Relaxed structures: Fd-3m ScNi2(110) on P-4m2 AlGaAs2(100) [zincblende (110)]

2 cells of ScNi2(110) on 3 of AlGaAs2(100), with [001] along [011]; the film is strained by +1.6% and +1.2% in the plane and −0.9% along its normal. The learned potential PET-MAD placed the film on the substrate, for up to three pairs of terminations. DFT then relaxed up to 6 Å on each side of the interface, with the rest of the substrate held and the rest of the film rigid, and the same atoms of each slab alone.

The interface (18 Al, 36 As, 18 Ga, 40 Ni and 20 Sc atoms), relaxed in r2SCAN+rVV10:
132
Lattice="3.9959 5.6719 0 -7.9918 5.6719 0 0 0 48" pbc="T T F"
As -2.001 4.082 6.991
As 1.995 4.082 6.991
As -2.001 9.754 6.991
Ga -3.999 5.254 7.683
Ga -0.003 5.254 7.683
Ga -3.999 10.925 7.683
Al -1.998 2.846 9.122
Al 1.998 2.847 9.122
Al -1.998 8.518 9.122
As -0.002 1.431 9.24
As -3.998 7.103 9.24
As -0.002 7.103 9.24
As -1.995 4.216 11.195
As 2.001 4.216 11.195
Ga -3.992 5.654 11.238
Ga 0.003 5.654 11.238
As -1.995 9.888 11.195
Ga -3.992 11.325 11.238
As 0 1.421 13.216
Al -1.998 2.836 13.216
Al 1.998 2.836 13.216
As -3.996 7.093 13.216
As 0 7.093 13.216
Al -1.998 8.508 13.216
Ga 0 0 15.214
As -1.998 4.251 15.214
As 1.998 4.251 15.214
Ga -3.996 5.672 15.214
Ga 0 5.672 15.214
As -1.998 9.923 15.214
As 0 1.421 17.212
Al -1.998 2.836 17.212
Al 1.998 2.836 17.212
As -3.996 7.093 17.212
As 0 7.093 17.212
Al -1.998 8.508 17.212
Ga 0 0 19.21
As -1.998 4.251 19.21
As 1.998 4.251 19.21
Ga -3.996 5.672 19.21
Ga 0 5.672 19.21
As -1.998 9.923 19.21
As 0 1.421 21.208
Al -1.998 2.836 21.208
Al 1.998 2.836 21.208
As -3.996 7.093 21.208
As 0 7.093 21.208
Al -1.998 8.508 21.208
Ga 0 0 23.206
As -1.998 4.251 23.206
As 1.998 4.251 23.206
Ga -3.996 5.672 23.206
Ga 0 5.672 23.206
As -1.998 9.923 23.206
As -0.026 1.354 25.244
Al 1.946 2.794 25.16
Al -1.95 2.865 25.214
As -4.006 7.115 25.175
As 0.036 7.157 25.18
Al -1.992 8.504 25.211
As -1.978 4.382 27.137
Ga -4.072 5.678 27.134
As 1.875 4.169 27.16
Ga 0.022 5.845 27.235
Ga -4.058 11.183 27.209
As -2.004 9.846 27.253
Al 1.573 2.635 29.085
Al -1.02 3.606 29.223
As -0.476 0.996 29.348
As -4.325 6.875 29.267
As -0.156 6.936 29.558
Al -1.426 9.349 29.623
Ni 1.054 4.604 30.361
Ni -6.37 6.119 30.393
Ni -2.96 3.282 30.456
Ni -2.464 7.335 30.51
Ni 3.398 5.429 31.477
Sc -4.888 8.387 31.495
Sc -0.027 2.494 31.616
Sc -4.131 5.342 31.641
Sc -1.115 5.341 31.623
Ni 1.334 6.774 31.599
Ni -2.595 9.656 31.713
Ni -0.683 8.206 31.84
Ni -2.568 3.259 32.803
Ni 1.457 4.664 32.778
Ni -6.609 6.095 32.816
Ni -2.677 7.492 32.887
Sc -1.109 1.11 33.956
Ni 1.413 2.541 33.993
Ni -0.574 3.953 33.994
Ni -2.607 5.357 34.028
Ni -4.634 6.769 34.018
Sc -0.074 6.77 33.986
Sc -4.127 9.661 34.011
Sc -5.101 3.9 34.052
Ni -2.584 3.221 35.189
Ni 1.398 4.656 35.19
Ni -6.612 6.085 35.198
Ni -2.63 7.474 35.224
Sc -0.101 2.537 36.376
Sc -1.111 5.349 36.376
Sc -4.097 5.372 36.376
Ni 3.389 5.357 36.376
Ni 1.396 6.779 36.376
Sc -5.107 8.185 36.376
Ni -0.607 8.193 36.376
Ni -2.6 9.615 36.376
Ni -2.596 3.245 37.577
Ni 1.384 4.641 37.581
Ni -6.592 6.081 37.577
Ni -2.612 7.477 37.581
Sc -1.117 1.078 38.662
Sc -5.113 3.913 38.662
Sc -0.084 6.805 38.66
Sc -4.08 9.641 38.66
Ni 1.393 2.524 38.761
Ni -0.607 3.941 38.762
Ni -2.603 5.36 38.761
Ni -4.603 6.777 38.762
Ni -2.529 3.343 40.072
Ni 1.315 4.538 40.072
Ni -6.524 6.179 40.072
Ni -2.681 7.374 40.072
Ni 3.39 5.355 40.821
Ni 1.395 6.778 40.812
Ni -0.606 8.191 40.821
Ni -2.601 9.614 40.812
Sc -0.174 2.429 41.029
Sc -4.17 5.265 41.029
Sc -1.033 5.453 41.026
Sc -5.029 8.289 41.026

The strained slab of Fd-3m ScNi2(110) alone (40 Ni and 20 Sc atoms), relaxed in r2SCAN+rVV10:
60
Lattice="3.9959 5.6719 0 -7.9918 5.6719 0 0 0 24" pbc="T T F"
Ni -2.525 3.374 6.765
Ni 1.282 4.53 6.766
Ni -6.521 6.21 6.765
Ni -2.713 7.366 6.766
Sc -0.165 2.474 7.689
Sc -4.161 5.31 7.689
Sc -1.077 5.43 7.691
Sc -5.072 8.266 7.691
Ni 3.375 5.371 7.892
Ni 1.377 6.789 7.895
Ni -0.621 8.207 7.892
Ni -2.619 9.625 7.895
Ni -2.615 3.252 9.01
Ni 1.373 4.654 9.011
Ni -6.611 6.088 9.01
Ni -2.623 7.49 9.011
Sc -1.12 1.114 10.192
Ni 1.377 2.535 10.186
Sc -5.116 3.95 10.192
Ni -0.622 3.953 10.186
Ni -2.619 5.371 10.186
Ni -4.617 6.789 10.186
Sc -0.121 6.792 10.193
Sc -4.117 9.628 10.193
Ni -2.616 3.25 11.385
Ni 1.372 4.656 11.387
Ni -6.612 6.086 11.385
Ni -2.624 7.492 11.387
Sc -0.116 2.547 12.564
Sc -4.112 5.383 12.564
Sc -1.127 5.359 12.564
Ni 3.374 5.367 12.564
Ni 1.381 6.79 12.563
Sc -5.122 8.195 12.564
Ni -0.622 8.203 12.564
Ni -2.615 9.626 12.563
Ni -2.611 3.255 13.765
Ni 1.369 4.651 13.768
Ni -6.607 6.091 13.765
Ni -2.627 7.487 13.768
Sc -1.132 1.088 14.849
Sc -5.128 3.924 14.849
Sc -0.099 6.816 14.848
Sc -4.095 9.652 14.848
Ni 1.378 2.534 14.948
Ni -0.622 3.951 14.949
Ni -2.618 5.37 14.948
Ni -4.618 6.787 14.949
Ni -2.544 3.354 16.26
Ni 1.299 4.548 16.259
Ni -6.54 6.19 16.26
Ni -2.696 7.384 16.259
Ni 3.374 5.365 17.008
Ni 1.38 6.788 17
Ni -0.622 8.201 17.008
Ni -2.616 9.624 17
Sc -0.189 2.439 17.216
Sc -4.185 5.275 17.216
Sc -1.048 5.463 17.213
Sc -5.044 8.299 17.213

The interface (18 Al, 36 As, 18 Ga, 40 Ni and 20 Sc atoms), relaxed in r2SCAN+rVV10:
132
Lattice="3.9959 5.6719 0 -7.9918 5.6719 0 0 0 48" pbc="T T F"
As -0.009 1.241 7.004
As -4.005 6.913 7.004
As -0.009 6.913 7.004
Al -2.007 2.427 7.661
Al -6.002 8.099 7.661
Al -2.006 8.099 7.661
Ga 0 0.022 9.151
As -5.995 4.26 9.243
As -1.999 4.26 9.243
As 1.997 4.26 9.243
Ga -3.996 5.694 9.151
Ga 0 5.694 9.151
As -0.003 1.405 11.218
Al -2 2.828 11.243
As -3.999 7.076 11.218
As -0.003 7.076 11.218
Al -5.996 8.499 11.243
Al -2 8.499 11.243
Ga 0 0 13.228
As -1.998 4.251 13.228
As 1.998 4.251 13.228
Ga -3.996 5.672 13.228
Ga 0 5.672 13.228
As -1.998 9.923 13.228
As 0 1.421 15.226
Al -1.998 2.836 15.226
Al 1.998 2.836 15.226
As -3.996 7.093 15.226
As 0 7.093 15.226
Al -1.998 8.508 15.226
Ga 0 0 17.224
As -1.998 4.251 17.224
As 1.998 4.251 17.224
Ga -3.996 5.672 17.224
Ga 0 5.672 17.224
As -1.998 9.923 17.224
As 0 1.421 19.222
Al -1.998 2.836 19.222
Al 1.998 2.836 19.222
As -3.996 7.093 19.222
As 0 7.093 19.222
Al -1.998 8.508 19.222
Ga 0 0 21.22
As -1.998 4.251 21.22
As 1.998 4.251 21.22
Ga -3.996 5.672 21.22
Ga 0 5.672 21.22
As -1.998 9.923 21.22
As 0 1.421 23.218
Al -1.998 2.836 23.218
Al 1.998 2.836 23.218
As -3.996 7.093 23.218
As 0 7.093 23.218
Al -1.998 8.508 23.218
As -2.037 4.238 25.222
As -5.942 4.302 25.192
Ga -0.013 5.607 25.175
Ga -3.997 11.299 25.157
As 2.008 4.22 25.262
Ga -3.96 5.74 25.254
As -0.038 1.483 27.031
Al -2.124 2.753 27.167
As -0.071 6.945 27.198
Al -1.894 8.627 27.22
As -3.893 7.213 27.266
Al -6 8.478 27.295
Ga 0.086 0.357 29.136
As -5.831 4.588 29.111
As -2.822 3.771 29.291
Ga 0.089 5.953 29.494
Ga -3.063 6.487 29.499
As 1.393 3.412 29.66
Ni -5.54 6.725 30.29
Ni -1.327 8.221 30.276
Ni -0.896 3.807 30.415
Ni 2.385 5.445 30.547
Sc -3.157 10.11 31.405
Sc -4.051 4.723 31.49
Ni -1.383 6.044 31.472
Sc 1.115 7.559 31.539
Ni -3.415 7.435 31.632
Sc 0.159 1.772 31.656
Ni -5.423 8.829 31.682
Ni 0.638 4.698 31.869
Ni -1.396 8.167 32.739
Ni -1.452 3.946 32.784
Ni -5.403 6.718 32.785
Ni 2.67 5.349 32.883
Sc -2.887 6.028 33.923
Ni -1.385 1.808 33.982
Ni -3.414 3.213 33.952
Sc 1.116 3.259 34.013
Ni -5.41 4.604 33.953
Ni -7.354 6.051 34.018
Sc 0.097 6.084 33.96
Sc -3.869 8.879 34.004
Ni -1.412 3.927 35.168
Ni 2.621 5.37 35.215
Ni -5.359 6.729 35.165
Ni -1.397 8.168 35.158
Ni -1.379 6.046 36.35
Ni -5.375 8.882 36.35
Sc 0.109 1.78 36.35
Sc -3.887 4.616 36.35
Ni 0.613 4.624 36.35
Ni -3.383 7.46 36.35
Sc 1.119 7.475 36.35
Sc -2.877 10.311 36.35
Ni -1.392 3.908 37.555
Ni 2.62 5.348 37.551
Ni -5.388 6.744 37.555
Ni -1.375 8.184 37.551
Sc 1.136 3.236 38.634
Sc 0.103 6.016 38.636
Sc -2.86 6.072 38.634
Sc -3.893 8.852 38.636
Ni -1.383 1.791 38.735
Ni -3.383 3.208 38.736
Ni -5.378 4.627 38.735
Ni -7.379 6.044 38.736
Ni -1.461 3.805 40.046
Ni 2.688 5.446 40.046
Ni -5.457 6.641 40.046
Ni -1.308 8.282 40.046
Ni 0.614 4.622 40.794
Ni -1.381 6.045 40.786
Ni -3.382 7.458 40.794
Ni -5.376 8.881 40.786
Sc 0.188 1.883 41
Sc -3.808 4.719 41
Sc 1.046 7.367 41.003
Sc -2.95 10.203 41.003

The interface (18 Al, 36 As, 18 Ga, 40 Ni and 20 Sc atoms), relaxed in r2SCAN+rVV10:
132
Lattice="3.9959 5.6719 0 -7.9918 5.6719 0 0 0 48" pbc="T T F"
As -2.001 4.082 6.599
As 1.995 4.082 6.599
As -2.001 9.754 6.599
Ga -3.999 5.254 7.291
Ga -0.003 5.254 7.291
Ga -3.999 10.925 7.291
Al -1.998 2.846 8.73
Al 1.998 2.847 8.73
Al -1.998 8.518 8.73
As -0.002 1.431 8.848
As -3.998 7.103 8.848
As -0.002 7.103 8.848
As -1.995 4.216 10.803
As 2.001 4.216 10.803
Ga -3.992 5.654 10.846
Ga 0.003 5.654 10.846
As -1.995 9.888 10.803
Ga -3.992 11.325 10.846
As 0 1.421 12.825
Al -1.998 2.836 12.825
Al 1.998 2.836 12.825
As -3.996 7.093 12.825
As 0 7.093 12.825
Al -1.998 8.508 12.825
Ga 0 0 14.822
As -1.998 4.251 14.822
As 1.998 4.251 14.822
Ga -3.996 5.672 14.822
Ga 0 5.672 14.822
As -1.998 9.923 14.822
As 0 1.421 16.82
Al -1.998 2.836 16.82
Al 1.998 2.836 16.82
As -3.996 7.093 16.82
As 0 7.093 16.82
Al -1.998 8.508 16.82
Ga 0 0 18.818
As -1.998 4.251 18.818
As 1.998 4.251 18.818
Ga -3.996 5.672 18.818
Ga 0 5.672 18.818
As -1.998 9.923 18.818
As 0 1.421 20.816
Al -1.998 2.836 20.816
Al 1.998 2.836 20.816
As -3.996 7.093 20.816
As 0 7.093 20.816
Al -1.998 8.508 20.816
Ga 0 0 22.814
As -1.998 4.251 22.814
As 1.998 4.251 22.814
Ga -3.996 5.672 22.814
Ga 0 5.672 22.814
As -1.998 9.923 22.814
As 0.031 1.47 24.736
Al -2.014 2.808 24.778
As -3.977 7.089 24.813
As -0.019 7.078 24.827
Al -5.955 8.506 24.8
Al -1.989 8.531 24.878
Ga -7.907 5.668 26.635
As 2.041 4.315 26.735
As -2.024 4.218 26.765
Ga -0.025 5.635 26.821
Ga -4.011 5.651 26.792
As -1.981 9.86 26.975
Al -2.126 2.559 28.557
As -0.019 1.242 28.709
As -3.891 6.958 28.884
As -0.212 6.794 28.986
Al -5.224 9.396 28.973
Al -2.145 8.886 29.372
Ni -2.179 4.599 29.781
Ni -6.074 7.411 29.868
Ni -2.123 6.859 30.715
Sc -0.372 2.886 30.845
Ni -4.095 8.457 30.94
Sc -7.7 5.488 31.001
Sc -4.545 5.508 31.034
Ni -0.076 5.522 30.991
Sc -3.498 2.668 31.053
Ni 1.892 4.106 31.134
Ni -1.995 9.11 31.934
Ni -2.069 4.813 32.127
Ni 1.909 6.225 32.163
Ni -6.022 7.6 32.205
Ni -0.069 1.276 33.294
Ni -2.046 2.692 33.332
Ni -4.067 4.082 33.341
Ni -6.085 5.481 33.337
Sc -3.529 6.941 33.299
Sc -0.616 6.919 33.309
Sc 0.415 4.125 33.41
Sc -4.551 9.692 33.381
Ni -2.079 4.816 34.504
Ni 1.957 6.241 34.531
Ni -6.075 7.612 34.533
Ni -2.076 9.017 34.466
Sc -3.56 2.682 35.707
Sc -0.575 2.659 35.707
Ni 1.924 4.088 35.706
Sc -7.556 5.518 35.707
Sc -4.571 5.495 35.707
Ni -0.069 5.51 35.707
Ni -2.072 6.924 35.706
Ni -4.065 8.346 35.707
Ni -2.083 4.775 36.853
Ni 1.927 6.212 36.926
Ni -6.079 7.611 36.853
Ni -2.069 9.048 36.926
Sc 0.437 4.11 38.033
Sc -3.559 6.946 38.033
Ni -0.076 1.25 38.094
Ni -2.07 2.663 38.092
Ni -4.072 4.086 38.094
Ni -6.066 5.499 38.092
Sc -0.575 6.921 38.058
Sc -4.571 9.757 38.058
Ni -2.077 4.783 39.196
Ni -6.073 7.619 39.196
Ni 1.991 6.31 39.415
Ni -2.005 9.146 39.415
Ni 1.918 4.087 40.256
Ni -0.072 5.503 40.263
Ni -2.078 6.922 40.256
Ni -4.068 8.339 40.263
Sc -3.598 2.64 40.466
Sc -0.489 2.791 40.512
Sc -7.594 5.476 40.466
Sc -4.485 5.627 40.512
Ni -2.166 4.673 41.43
Ni -6.162 7.509 41.43

The strained slab of Fd-3m ScNi2(110) alone (40 Ni and 20 Sc atoms), relaxed in r2SCAN+rVV10:
60
Lattice="3.9959 5.6719 0 -7.9918 5.6719 0 0 0 25.6" pbc="T T F"
Ni -2.118 4.673 7.045
Ni -6.114 7.509 7.045
Sc -3.563 2.629 8.042
Sc -0.455 2.777 8.015
Sc -7.557 5.463 8.042
Sc -4.449 5.616 8.011
Ni 1.95 4.068 8.239
Ni -0.043 5.482 8.235
Ni -2.045 6.904 8.238
Ni -4.039 8.318 8.234
Ni 2.007 6.276 9.108
Ni -1.989 9.111 9.108
Ni -2.048 4.77 9.282
Ni -6.044 7.605 9.282
Ni -0.05 1.236 10.41
Ni -2.04 2.648 10.41
Ni -4.046 4.072 10.409
Ni -6.035 5.484 10.41
Sc 0.468 4.093 10.494
Sc -3.528 6.928 10.493
Sc -0.545 6.903 10.451
Sc -4.54 9.738 10.452
Ni -2.053 4.764 11.624
Ni 1.958 6.204 11.6
Ni -6.049 7.6 11.624
Ni -2.038 9.04 11.6
Sc -0.552 2.64 12.812
Sc -3.537 2.663 12.812
Ni 1.947 4.069 12.811
Sc -7.533 5.499 12.812
Sc -4.548 5.476 12.812
Ni -0.046 5.491 12.812
Ni -2.049 6.905 12.811
Ni -4.042 8.327 12.812
Ni -2.059 4.756 13.958
Ni 1.95 6.193 14.031
Ni -6.056 7.592 13.958
Ni -2.046 9.029 14.031
Sc 0.46 4.091 15.138
Sc -3.536 6.927 15.138
Ni -0.053 1.232 15.199
Ni -2.047 2.644 15.197
Ni -4.049 4.068 15.199
Ni -6.042 5.48 15.197
Sc -0.552 6.902 15.163
Sc -4.548 9.738 15.163
Ni -2.054 4.764 16.301
Ni -6.05 7.6 16.301
Ni 2.014 6.291 16.519
Ni -1.982 9.127 16.519
Ni 1.941 4.068 17.361
Ni -0.049 5.484 17.368
Ni -2.055 6.904 17.361
Ni -4.045 8.32 17.368
Sc -3.575 2.621 17.571
Sc -0.466 2.772 17.617
Sc -7.571 5.457 17.571
Sc -4.462 5.608 17.617
Ni -2.143 4.654 18.535
Ni -6.139 7.49 18.535
